Relaxed point defects in BaTa6O16 (Amm2)

Each is one defect in a periodic cell, named by the atoms that it adds and removes. Nearby atoms may have rearranged, and its site needn't be the most stable one. Unless it was free, the lattice is the bulk crystal's, which may come from another functional.

V in place of one Ta atom (Ba3O48Ta17V, charge -3, atomic moments summing to 2.6 μB), loosely relaxed in r2SCAN:
69
Lattice="-3.8817 -5.1418 7.5622 -3.8817 5.1418 7.5622 -11.6452 0 0" pbc="T T T"
Ba -11.621 -0.002 0.04
Ba -7.767 0.004 0.019
Ba -3.906 0.002 0.005
O -11.679 -0.004 2.825
O -7.736 -0.003 2.826
O -3.884 -0.004 2.801
V -9.705 -0.001 2.892
Ta -5.872 -0.001 2.92
Ta -1.9 -0.001 2.938
O -13.604 -1.263 4.477
O -9.703 -1.268 4.491
O -5.816 -1.261 4.481
O -13.601 1.264 4.474
O -9.703 1.262 4.487
O -5.816 1.261 4.478
Ta -13.587 -3.221 5.044
Ta -9.705 -3.195 5.023
Ta -5.821 -3.227 5.028
Ta -13.587 3.221 5.043
Ta -9.706 3.194 5.024
Ta -5.822 3.228 5.028
O -11.655 -3.308 5.327
O -7.754 -3.315 5.328
O -3.884 -3.318 5.346
O -11.656 3.302 5.325
O -7.754 3.309 5.328
O -3.885 3.313 5.344
O -11.651 0.003 6.138
Ta -9.709 -0.001 6.066
O -7.756 0.004 6.147
O -3.891 0.005 6.123
Ta -13.59 0 6.189
Ta -5.826 0.001 6.161
O -9.704 -2.074 6.791
O -13.589 -2.032 6.771
O -5.823 -2.042 6.785
O -13.588 2.036 6.772
O -5.823 2.046 6.785
O -9.704 2.075 6.79
O -13.601 0.001 8.2
O -9.69 0.001 8.188
O -5.829 0.001 8.22
Ta -13.589 -1.958 8.841
O -15.541 -1.929 8.82
O -11.636 -1.913 8.823
Ta -9.709 -1.892 8.804
O -7.763 -1.933 8.816
Ta -5.825 -1.91 8.832
O -15.539 1.933 8.823
O -11.634 1.911 8.83
Ta -9.703 1.894 8.802
O -7.762 1.935 8.822
Ta -5.819 1.912 8.831
Ta -13.582 1.959 8.84
O -13.581 -3.826 8.871
O -13.578 3.829 8.874
O -9.701 -3.824 8.981
O -5.835 -3.833 8.971
O -9.703 3.826 8.976
O -5.836 3.836 8.967
O -13.588 -1.537 10.752
O -9.692 -1.534 10.756
O -5.833 -1.541 10.761
O -13.591 1.536 10.753
O -9.692 1.539 10.757
O -5.832 1.546 10.762
O -17.469 -0.002 13.249
O -13.588 -0.004 13.25
O -9.703 -0.002 13.262

V in place of one Ta atom (Ba3O48Ta17V, charge -1, atomic moments summing to 0.9 μB), loosely relaxed in r2SCAN:
69
Lattice="-3.8817 -5.1418 7.5622 -3.8817 5.1418 7.5622 -11.6452 0 0" pbc="T T T"
O -11.636 0.217 2.813
O -3.863 0.179 2.836
Ta -1.922 0.025 2.925
Ta -5.802 0.068 2.943
O -7.768 0.217 2.855
Ta -9.679 0.072 2.994
O -9.718 -1.336 4.366
O -13.588 -1.249 4.43
O -5.858 -1.231 4.464
O -13.584 1.248 4.499
O -5.842 1.263 4.536
O -9.728 1.234 4.61
Ta -9.692 -3.322 4.98
Ta -13.57 -3.242 5.045
Ta -5.821 -3.228 4.983
Ta -9.705 3.148 5.039
Ta -13.588 3.219 4.993
Ta -5.813 3.234 5.013
O -11.669 3.327 5.237
O -7.752 3.335 5.198
O -11.649 -3.33 5.286
O -7.759 -3.338 5.271
O -3.886 -3.317 5.325
O -3.877 3.325 5.342
V -9.89 -0.378 6.075
O -11.555 -0.062 6.115
O -7.872 -0.035 6.123
O -3.908 0.017 6.134
Ta -13.739 -0.008 6.158
Ta -6.051 0.001 6.163
O -9.715 -2.167 6.739
O -13.582 -2.017 6.73
O -5.861 -2.018 6.745
O -13.566 2.053 6.772
O -5.894 2.083 6.794
O -9.689 2.682 6.953
Ba -7.805 4.918 7.546
Ba -11.602 4.928 7.572
Ba -15.508 5.105 7.56
O -9.699 0.021 8.129
O -13.596 -0.003 8.203
O -5.845 0.001 8.225
O -15.521 -1.989 8.721
O -7.756 -1.924 8.742
Ta -9.686 1.864 8.747
O -15.525 2.042 8.728
O -11.644 2.036 8.748
Ta -5.792 -1.954 8.773
Ta -13.541 -1.934 8.833
O -11.624 -1.903 8.762
Ta -9.663 -1.898 8.789
Ta -13.571 1.901 8.828
Ta -5.806 1.876 8.842
O -7.751 2.055 8.785
O -13.545 -3.86 8.927
O -5.853 -3.87 8.904
O -9.7 -3.847 8.923
O -13.591 3.833 9.135
O -5.796 3.832 9.083
O -9.72 3.808 9.262
O -13.61 -1.593 10.709
O -9.647 -1.589 10.719
O -5.847 -1.59 10.71
O -13.597 1.416 10.697
O -9.69 1.517 10.721
O -5.816 1.518 10.751
O -13.592 -0.007 13.196
O -17.46 -0.002 13.255
O -9.707 -0.004 13.251

V in place of one Ta atom (Ba3O48Ta17V, charge +1, atomic moments summing to 0.9 μB), loosely relaxed in r2SCAN:
69
Lattice="-3.8817 -5.1418 7.5622 -3.8817 5.1418 7.5622 -11.6452 0 0" pbc="T T T"
O -11.65 -0.14 2.793
O -7.77 -0.122 2.79
O -3.884 -0.12 2.8
Ta -9.716 -0.012 2.934
Ta -1.953 -0.011 2.94
Ta -5.832 -0.04 2.973
O -5.83 1.234 4.449
O -13.583 1.269 4.447
O -13.601 -1.25 4.491
O -9.688 -1.264 4.481
O -5.831 -1.322 4.49
O -9.723 1.256 4.451
V -5.736 -3.263 4.896
Ta -13.497 -3.226 4.997
Ta -9.58 -3.241 4.987
Ta -13.598 3.237 5.05
Ta -9.711 3.232 5.028
Ta -5.834 3.259 5.07
O -4.015 -3.263 5.248
O -11.628 -3.283 5.271
O -7.671 -3.274 5.264
O -7.785 3.308 5.352
O -3.881 3.314 5.361
O -11.649 3.356 5.364
O -11.648 0.003 6.102
O -7.771 0.03 6.109
O -3.892 0.029 6.106
Ta -9.709 -0.063 6.163
Ta -5.826 -0.063 6.156
Ta -13.588 -0.018 6.162
O -13.635 -2.079 6.772
O -9.668 -2.085 6.773
O -5.832 -2.053 6.805
O -13.572 2.017 6.769
O -9.714 2.019 6.778
O -5.841 2.043 6.766
Ba -7.734 -4.954 7.539
Ba -3.914 -4.967 7.533
Ba -11.641 -5.012 7.556
O -13.582 -0.013 8.207
O -9.712 -0.035 8.214
O -5.827 0 8.211
O -15.533 -2.018 8.743
O -11.65 -2.048 8.711
O -7.766 -2.036 8.739
Ta -9.717 1.939 8.744
Ta -13.586 -1.88 8.849
O -15.53 1.888 8.847
Ta -13.602 1.942 8.805
Ta -5.839 1.95 8.795
Ta -9.719 -1.904 8.885
Ta -5.829 -1.861 8.869
O -11.632 1.869 8.888
O -7.778 1.852 8.891
O -9.695 3.833 8.941
O -13.587 3.852 8.923
O -5.839 3.864 8.92
O -13.599 -3.82 9.074
O -9.703 -3.841 9.084
O -5.818 -3.803 9.098
O -13.559 1.545 10.731
O -5.818 1.576 10.736
O -13.591 -1.514 10.751
O -9.714 -1.533 10.762
O -5.832 -1.497 10.775
O -9.683 1.543 10.822
O -17.505 0.044 13.24
O -13.56 0.021 13.235
O -9.712 0.016 13.175

Mn in place of one Ta atom (Ba3MnO48Ta17, charge +2, atomic moments summing to 1.9 μB), loosely relaxed in r2SCAN:
69
Lattice="-3.8817 -5.1418 7.5622 -3.8817 5.1418 7.5622 -11.6452 0 0" pbc="T T T"
Ba -11.58 0.002 0.021
Ba -7.759 -0.004 0.031
O -11.517 0.007 2.889
O -3.797 0.007 2.857
Mn -9.508 0.001 2.957
O -7.859 0.003 3.013
Ta -5.601 0 2.951
Ta -1.69 0 2.962
O -9.725 -1.213 4.386
O -9.728 1.211 4.385
O -13.583 -1.256 4.489
O -5.845 -1.259 4.461
O -13.583 1.256 4.489
O -5.851 1.256 4.462
Ta -13.595 -3.228 5.018
Ta -9.714 -3.224 4.999
Ta -5.832 -3.235 5.009
Ta -13.597 3.225 5.019
Ta -9.713 3.221 5
Ta -5.833 3.232 5.014
O -11.655 -3.311 5.324
O -7.777 -3.314 5.318
O -3.895 -3.312 5.316
O -11.655 3.309 5.322
O -7.778 3.314 5.322
O -3.898 3.31 5.316
Ta -9.776 -0.001 6.066
O -7.799 -0.006 6.135
O -3.914 -0.002 6.144
Ta -13.648 0.001 6.169
O -11.687 -0.003 6.156
Ta -5.888 -0.002 6.159
O -9.728 -2.014 6.713
O -9.725 2.013 6.709
O -13.62 -2.057 6.792
O -5.843 -2.039 6.763
O -5.843 2.036 6.758
O -13.617 2.059 6.789
Ba -7.753 -5.137 7.555
O -9.768 -0.001 8.224
O -5.831 -0.001 8.24
O -13.593 0.002 8.271
O -15.529 -2.088 8.72
O -11.674 -2.123 8.682
O -7.79 -2.072 8.702
O -15.52 2.096 8.712
O -11.666 2.129 8.679
O -7.78 2.073 8.7
Ta -9.724 -1.9 8.822
Ta -5.851 -1.928 8.832
Ta -9.691 1.901 8.821
Ta -5.812 1.928 8.83
Ta -13.616 -1.92 8.861
Ta -13.584 1.928 8.862
O -5.794 -3.853 9.034
O -5.797 3.856 9.035
O -9.746 -3.854 9.062
O -9.743 3.853 9.064
O -13.553 -3.894 9.215
O -13.558 3.9 9.215
O -13.587 -1.498 10.73
O -9.731 -1.537 10.716
O -5.841 -1.544 10.728
O -13.587 1.498 10.729
O -9.723 1.534 10.714
O -5.833 1.544 10.727
O -17.464 -0.002 13.235
O -13.606 -0.003 13.223
O -9.705 -0.001 13.234

Mn in place of one Ta atom (Ba3MnO48Ta17, atomic moments summing to 2.1 μB), loosely relaxed in r2SCAN:
69
Lattice="-3.8817 -5.1418 7.5622 -3.8817 5.1418 7.5622 -11.6452 0 0" pbc="T T T"
Ba -11.609 0.003 0.038
Ba -7.767 0.007 0.029
O -3.817 -0.001 2.845
O -11.533 -0.005 2.887
O -7.878 0.006 2.901
Mn -9.693 0.001 2.959
Ta -5.633 0 2.953
Ta -1.745 -0.001 2.97
O -5.886 -1.26 4.448
O -9.689 -1.23 4.414
O -9.711 1.226 4.406
O -13.582 -1.258 4.477
O -13.583 1.26 4.475
O -5.863 1.263 4.453
Ta -13.587 -3.22 5.031
Ta -9.706 -3.214 5.021
Ta -5.824 -3.235 5.029
Ta -13.589 3.226 5.025
Ta -9.706 3.207 5.012
Ta -5.823 3.234 5.028
O -11.655 -3.319 5.301
O -7.762 -3.334 5.315
O -3.89 -3.317 5.317
O -11.653 3.328 5.296
O -7.765 3.335 5.319
O -3.891 3.325 5.319
O -11.675 -0.01 6.116
Ta -9.772 -0.008 6.077
O -7.779 -0.001 6.125
O -3.907 -0.01 6.08
Ta -13.655 0.005 6.21
Ta -5.901 0.004 6.177
O -9.72 -2.033 6.73
O -9.721 2.018 6.722
O -13.609 -2.061 6.785
O -5.829 -2.034 6.761
O -5.829 2.03 6.759
O -13.603 2.059 6.779
Ba -7.75 -5.129 7.56
O -13.615 0.001 8.248
O -9.679 -0.001 8.22
O -5.865 0 8.246
O -7.78 -2.12 8.712
O -15.54 -2.025 8.749
O -11.64 -2.002 8.715
O -15.532 2.029 8.734
O -11.637 2.009 8.714
O -7.771 2.101 8.707
Ta -9.715 -1.885 8.818
Ta -5.831 -1.923 8.829
Ta -9.688 1.892 8.818
Ta -5.806 1.921 8.837
Ta -13.592 -1.954 8.851
Ta -13.57 1.953 8.86
O -5.781 -3.856 9.044
O -5.79 3.854 9.043
O -13.554 -3.87 9.116
O -9.784 -3.848 9.083
O -9.768 3.847 9.066
O -13.563 3.868 9.124
O -13.572 -1.519 10.736
O -9.697 -1.529 10.732
O -5.86 -1.541 10.735
O -13.581 1.518 10.738
O -9.692 1.534 10.729
O -5.848 1.543 10.737
O -13.594 0.005 13.246
O -17.472 0.001 13.253
O -9.698 0.002 13.265

Mn in place of one Ta atom (Ba3MnO48Ta17, charge -2, atomic moments summing to 3.8 μB), loosely relaxed in r2SCAN:
69
Lattice="-3.8817 -5.1418 7.5622 -3.8817 5.1418 7.5622 -11.6452 0 0" pbc="T T T"
Ba -11.617 0.009 0.039
Ba -7.78 0.012 0.017
Ba -3.894 0.004 0.017
O -11.615 -0.007 2.82
O -7.798 -0.004 2.825
O -3.885 -0.006 2.813
Mn -9.703 -0.003 2.888
Ta -5.893 0 2.933
Ta -1.879 -0.002 2.942
O -13.59 -1.263 4.463
O -9.702 -1.256 4.49
O -5.831 -1.26 4.473
O -13.588 1.26 4.461
O -9.702 1.269 4.498
O -5.829 1.261 4.471
Ta -13.583 -3.22 5.048
Ta -9.703 -3.179 5.022
Ta -5.823 -3.227 5.04
Ta -9.706 3.182 5.024
Ta -5.825 3.227 5.04
Ta -13.585 3.215 5.05
O -11.654 -3.319 5.323
O -7.755 -3.321 5.332
O -3.884 -3.323 5.34
O -11.655 3.325 5.328
O -7.756 3.326 5.332
O -3.884 3.326 5.341
O -11.651 0.001 6.14
Ta -9.713 0.004 6.078
O -7.755 0.003 6.147
O -3.892 0 6.103
Ta -13.592 -0.005 6.191
Ta -5.832 -0.001 6.167
O -9.708 -2.06 6.787
O -13.591 -2.035 6.761
O -5.82 -2.038 6.776
O -13.591 2.024 6.756
O -5.819 2.039 6.775
O -9.708 2.068 6.793
O -13.607 -0.004 8.201
O -9.669 0 8.21
O -5.843 -0.001 8.232
O -7.762 -1.994 8.774
O -15.542 -1.949 8.781
O -11.634 -1.926 8.787
Ta -9.708 -1.89 8.821
Ta -5.821 -1.909 8.845
O -15.541 1.936 8.786
O -11.633 1.913 8.793
Ta -9.707 1.893 8.822
Ta -5.819 1.909 8.843
Ta -13.583 1.957 8.847
O -7.761 1.99 8.778
O -13.58 -3.83 8.905
Ta -13.586 -1.957 8.853
O -13.579 3.824 8.874
O -9.717 -3.831 9.011
O -5.818 -3.839 9
O -9.722 3.833 9.008
O -5.815 3.839 8.994
O -13.591 -1.536 10.748
O -13.589 1.547 10.747
O -9.687 -1.538 10.757
O -5.838 -1.545 10.757
O -9.685 1.541 10.758
O -5.839 1.544 10.756
O -17.471 0 13.243
O -13.584 0.005 13.253
O -9.703 0 13.266

Mn in place of one Ta atom (Ba3MnO48Ta17, charge -4, atomic moments summing to 4 μB), relaxed in r2SCAN:
69
Lattice="-3.8817 -5.1418 7.5622 -3.8817 5.1418 7.5622 -11.6452 0 0" pbc="T T T"
Ba -11.633 -0.011 0.042
Ba -7.753 -0.007 0.023
O -11.723 0.005 2.731
O -7.693 0.009 2.749
O -3.885 0.004 2.764
Mn -9.706 0.002 2.868
Ta -5.865 0.003 2.938
Ta -1.91 0.003 2.933
O -13.608 -1.262 4.452
O -9.699 -1.272 4.538
O -5.812 -1.258 4.484
O -13.607 1.264 4.451
O -9.7 1.271 4.533
O -5.81 1.26 4.482
Ta -9.707 -3.184 5.036
Ta -9.706 3.187 5.035
Ta -5.821 3.235 5.049
Ta -13.585 -3.222 5.063
Ta -5.823 -3.225 5.053
Ta -13.583 3.228 5.061
O -11.655 -3.341 5.331
O -7.757 -3.346 5.335
O -11.656 3.312 5.321
O -7.755 3.315 5.315
O -3.882 3.32 5.339
O -3.883 -3.35 5.352
O -11.651 0.004 6.131
Ta -9.71 0.007 6.075
O -3.893 0.004 6.105
Ta -13.59 0.005 6.169
O -7.753 0.003 6.153
Ta -5.826 0.007 6.17
O -13.584 -2.001 6.742
O -13.587 2.012 6.743
O -9.707 -2.098 6.824
O -5.826 -2.032 6.786
O -5.827 2.041 6.785
O -9.704 2.102 6.82
Ba -7.789 5.131 7.561
O -13.61 0.002 8.175
O -9.694 0.002 8.183
O -5.812 0.003 8.217
O -13.573 -3.802 8.762
Ta -13.587 -1.95 8.838
O -15.542 -1.916 8.826
Ta -9.708 -1.887 8.821
O -7.761 -1.876 8.839
Ta -5.826 -1.905 8.849
O -15.541 1.921 8.817
O -11.636 1.88 8.835
Ta -9.706 1.89 8.83
O -7.761 1.883 8.83
Ta -13.585 1.953 8.844
O -13.571 3.807 8.779
O -11.636 -1.877 8.852
Ta -5.823 1.909 8.856
O -9.672 -3.814 8.995
O -5.869 -3.823 8.956
O -9.676 3.816 9.002
O -5.868 3.826 8.962
O -13.601 -1.56 10.756
O -9.689 -1.536 10.775
O -5.825 -1.543 10.77
O -9.693 1.544 10.777
O -5.826 1.549 10.772
O -13.596 1.562 10.757
O -17.468 -0.01 13.269
O -13.586 -0.014 13.278
O -9.707 -0.01 13.291

Mn in place of one Ta atom (Ba3MnO48Ta17, charge -3, atomic moments summing to 4.8 μB), loosely relaxed in r2SCAN:
69
Lattice="-3.8817 -5.1418 7.5622 -3.8817 5.1418 7.5622 -11.6452 0 0" pbc="T T T"
O -11.657 -0.125 2.793
O -3.875 -0.091 2.831
O -7.773 -0.1 2.857
Ta -1.954 -0.009 2.948
Ta -9.712 -0.007 3.014
Ta -5.836 -0.03 2.975
O -9.726 1.373 4.33
O -9.724 -1.348 4.424
O -13.594 1.269 4.432
O -13.602 -1.28 4.464
O -5.792 -1.282 4.515
O -5.803 1.258 4.483
Ta -13.588 -3.231 5.012
Ta -9.705 -3.209 4.995
Ta -5.814 -3.248 4.983
Ta -13.584 3.234 5.046
Ta -5.825 3.231 4.997
Ta -9.701 3.259 5.011
O -11.665 -3.351 5.247
O -7.749 -3.343 5.217
O -3.877 -3.366 5.321
O -11.662 3.345 5.263
O -7.748 3.337 5.258
O -3.884 3.348 5.342
O -11.716 -0.006 6.13
O -3.88 -0.002 6.132
Mn -9.704 0.104 6.128
Ta -13.542 -0.013 6.173
O -7.691 -0.01 6.154
Ta -5.863 -0.016 6.187
O -13.59 -2.092 6.783
O -5.825 -2.106 6.816
O -13.584 2.058 6.765
O -5.824 2.059 6.789
O -9.702 2.349 6.814
O -9.696 -2.564 6.903
Ba -15.516 -5.116 7.579
Ba -11.601 -4.982 7.586
Ba -7.825 -4.958 7.556
O -13.618 -0.003 8.233
O -9.7 -0.01 8.297
O -5.79 -0.002 8.273
Ta -9.704 -1.873 8.743
Ta -9.698 1.918 8.716
O -15.532 -2.05 8.806
O -7.753 -2.054 8.788
O -11.649 -2.04 8.782
Ta -13.587 -1.9 8.847
Ta -5.821 -1.893 8.831
Ta -13.573 1.937 8.828
O -11.639 1.94 8.826
O -7.758 1.946 8.816
Ta -5.825 1.947 8.79
O -15.532 2.034 8.803
O -5.87 3.871 8.944
O -13.547 3.856 8.965
O -9.703 3.864 9.018
O -13.592 -3.843 9.055
O -5.815 -3.844 9.057
O -9.709 -3.819 9.203
O -9.674 -1.539 10.741
O -13.584 -1.428 10.707
O -13.613 1.465 10.699
O -5.836 1.549 10.735
O -9.663 1.575 10.726
O -5.853 -1.519 10.759
O -13.588 -0.008 13.216
O -17.458 -0.005 13.289
O -9.715 -0.003 13.285

Mn in place of one Ta atom (Ba3MnO48Ta17, charge +1, atomic moments summing to 1.2 μB), loosely relaxed in r2SCAN:
69
Lattice="-3.8817 -5.1418 7.5622 -3.8817 5.1418 7.5622 -11.6452 0 0" pbc="T T T"
Ba -11.587 -0.006 0.039
Ba -7.779 -0.013 0.039
O -11.535 0.002 2.89
O -7.87 0.005 2.9
O -3.821 0.011 2.851
Mn -9.681 0.003 2.958
Ta -5.647 0.001 2.953
Ta -1.752 -0.002 2.969
O -9.698 -1.225 4.411
O -9.71 1.228 4.409
O -13.583 -1.259 4.483
O -5.879 -1.26 4.457
O -13.583 1.259 4.483
O -5.864 1.261 4.46
Ta -13.588 -3.228 5.03
Ta -9.71 -3.215 5.01
Ta -5.825 -3.239 5.025
Ta -13.589 3.226 5.027
Ta -9.709 3.209 5.008
Ta -5.825 3.234 5.027
O -11.654 -3.311 5.317
O -7.767 -3.325 5.326
O -3.891 -3.309 5.323
O -11.654 3.314 5.309
O -7.767 3.325 5.321
O -3.891 3.312 5.324
O -11.673 -0.007 6.142
Ta -9.765 0.002 6.066
O -7.781 -0.003 6.149
O -3.909 -0.008 6.105
Ta -13.648 0.003 6.207
Ta -5.893 0.004 6.169
O -9.721 -2.029 6.727
O -9.717 2.028 6.724
O -13.608 -2.06 6.782
O -5.833 -2.035 6.758
O -5.831 2.035 6.757
O -13.603 2.061 6.777
Ba -7.751 -5.133 7.555
O -13.617 0.002 8.247
O -9.683 0.001 8.212
O -5.858 -0.001 8.241
O -7.78 -2.107 8.692
O -15.541 -2.023 8.722
O -11.645 -1.994 8.698
O -15.531 2.027 8.713
O -11.635 2.009 8.696
O -7.768 2.088 8.695
Ta -9.723 -1.881 8.822
Ta -5.837 -1.919 8.837
Ta -9.686 1.888 8.824
Ta -5.802 1.915 8.843
Ta -13.598 -1.951 8.859
Ta -13.564 1.957 8.864
O -5.781 -3.853 9.045
O -5.793 3.851 9.049
O -13.557 -3.864 9.13
O -9.777 -3.841 9.079
O -9.754 3.843 9.072
O -13.568 3.867 9.131
O -13.585 -1.515 10.735
O -9.695 -1.531 10.731
O -5.856 -1.541 10.735
O -13.583 1.517 10.736
O -9.694 1.532 10.73
O -5.842 1.538 10.738
O -17.471 -0.001 13.236
O -13.594 0 13.225
O -9.698 0 13.251

Mn in place of one Ta atom (Ba3MnO48Ta17, charge -1, atomic moments summing to 2.9 μB), loosely relaxed in r2SCAN:
69
Lattice="-3.8817 -5.1418 7.5622 -3.8817 5.1418 7.5622 -11.6452 0 0" pbc="T T T"
O -3.873 0.19 2.823
O -11.637 0.253 2.834
Ta -1.95 0.023 2.94
Ta -5.83 0.072 2.943
O -7.773 0.277 2.865
Ta -9.702 0.101 3.006
O -13.572 -1.27 4.422
O -9.675 -1.313 4.407
O -5.817 -1.244 4.442
O -13.577 1.238 4.515
O -5.801 1.269 4.527
O -9.7 1.162 4.734
Ta -13.572 -3.255 5.049
Ta -9.696 -3.322 4.99
Ta -5.82 -3.233 4.992
Ta -13.59 3.206 4.993
Ta -5.813 3.231 5.006
Ta -9.703 3.131 5.077
O -11.661 3.316 5.23
O -7.742 3.319 5.214
O -7.75 -3.352 5.273
O -11.637 -3.342 5.311
O -3.877 -3.344 5.303
O -3.873 3.32 5.343
Mn -9.611 -0.368 6.063
O -11.597 -0.124 6.114
O -7.806 -0.125 6.111
O -3.901 -0.014 6.139
Ta -13.447 -0.029 6.169
Ta -5.802 -0.006 6.162
O -13.584 -2.053 6.741
O -9.675 -2.123 6.725
O -5.816 -2.054 6.748
O -13.53 2.066 6.794
O -5.865 2.081 6.797
O -9.691 2.696 6.976
Ba -7.803 4.911 7.544
Ba -11.615 4.901 7.568
Ba -15.515 5.072 7.568
O -9.686 0.042 8.024
O -13.594 -0.015 8.23
O -5.811 -0.006 8.237
O -15.527 2.069 8.726
O -15.534 -1.982 8.764
Ta -13.61 -1.957 8.822
Ta -5.855 -1.964 8.772
O -11.638 -1.877 8.771
Ta -9.727 -1.887 8.781
O -7.771 -1.895 8.757
Ta -13.609 1.887 8.831
Ta -9.721 1.857 8.765
Ta -5.839 1.866 8.845
O -11.652 2.023 8.771
O -7.757 2.053 8.794
O -13.546 -3.89 8.895
O -5.858 -3.88 8.904
O -9.702 -3.828 8.898
O -5.798 3.826 9.102
O -13.578 3.824 9.215
O -9.733 3.807 9.265
O -13.593 -1.735 10.727
O -9.656 -1.569 10.709
O -5.855 -1.606 10.715
O -13.611 1.42 10.715
O -9.692 1.495 10.717
O -5.796 1.5 10.752
O -13.584 -0.02 13.191
O -17.455 -0.017 13.26
O -9.701 -0.011 13.251
